Relaxed structures: Fm-3m Rh(100) on Pm-3m PdCu3(100)

2 cells of Rh(100) on 1 of PdCu3(100), with [010] along [010]; the film is strained by −3.4% and −3.4% in the plane and +3.0% along its normal. The learned potential PET-MAD placed the film on the substrate, for up to three pairs of terminations. DFT then relaxed up to 6 Å on each side of the interface, with the rest of the substrate held and the rest of the film rigid, and the same atoms of each slab alone.

The interface (Cu12Pd4Rh14), relaxed in r2SCAN+rVV10:
30
Lattice="3.6652 0 0 0 3.6652 0 0 0 40.32" pbc="T T F"
Pd 3.663 3.664 7.078
Cu 1.832 1.83 7.24
Cu 0.002 1.832 8.92
Cu 1.831 3.663 8.919
Cu 1.831 1.832 10.747
Pd 0 3.665 10.742
Cu 1.833 0 12.548
Cu 0 1.833 12.548
Pd 0 0 14.38
Cu 1.833 1.833 14.38
Cu 1.833 0 16.205
Cu 3.665 1.833 16.205
Pd 0 0 18.022
Cu 1.833 1.833 18.027
Cu 1.833 0 19.848
Cu 0.001 1.833 19.848
Rh 0.001 0 21.716
Rh 1.833 1.833 21.733
Rh 1.833 0 23.647
Rh 0.001 1.833 23.647
Rh 0.001 0 25.599
Rh 1.833 1.833 25.607
Rh 1.834 0 27.571
Rh 0.001 1.833 27.571
Rh 0.001 0 29.517
Rh 1.834 1.833 29.517
Rh 0.002 1.831 31.458
Rh 1.834 3.664 31.458
Rh 0.004 0 33.358
Rh 1.836 1.833 33.358

The strained slab of Fm-3m Rh(100) alone (Rh14), relaxed in r2SCAN+rVV10:
14
Lattice="3.6652 0 0 0 3.6652 0 0 0 25.6" pbc="T T F"
Rh 0.003 0 6.976
Rh 1.836 1.833 6.977
Rh 1.835 0 8.886
Rh 0.003 1.833 8.886
Rh 0.003 0.001 10.843
Rh 1.835 1.833 10.843
Rh 1.835 0.001 12.801
Rh 0.002 1.833 12.801
Rh 0.003 0.001 14.748
Rh 1.835 1.833 14.748
Rh 0.003 1.832 16.688
Rh 1.836 3.664 16.688
Rh 0.005 0.001 18.588
Rh 1.838 1.833 18.588

The interface (Cu12Pd4Rh14), relaxed in r2SCAN+rVV10:
30
Lattice="3.6652 0 0 0 3.6652 0 0 0 40.32" pbc="T T F"
Cu 3.66 1.832 7.053
Cu 1.829 3.662 7.053
Cu 1.828 1.832 8.828
Pd 3.662 3.664 8.819
Cu 3.656 1.832 10.647
Cu 1.83 3.663 10.648
Pd 0 0 12.452
Cu 1.833 1.833 12.452
Cu 1.833 0 14.285
Cu 0 1.833 14.285
Pd 0 0.001 16.102
Cu 1.832 1.834 16.104
Cu 1.832 0.002 17.922
Cu 3.664 1.835 17.922
Pd 3.664 0.002 19.729
Cu 1.832 1.835 19.761
Rh 1.832 0.003 21.748
Rh 3.664 1.836 21.748
Rh 3.664 0.003 23.66
Rh 1.832 1.836 23.661
Rh 1.832 0.003 25.621
Rh 3.664 1.836 25.621
Rh 3.664 0.004 27.579
Rh 1.832 1.836 27.579
Rh 1.832 0.004 29.526
Rh 3.665 1.836 29.526
Rh 0 0.002 31.467
Rh 1.832 1.835 31.467
Rh 1.835 0.003 33.366
Rh 0.002 1.836 33.366
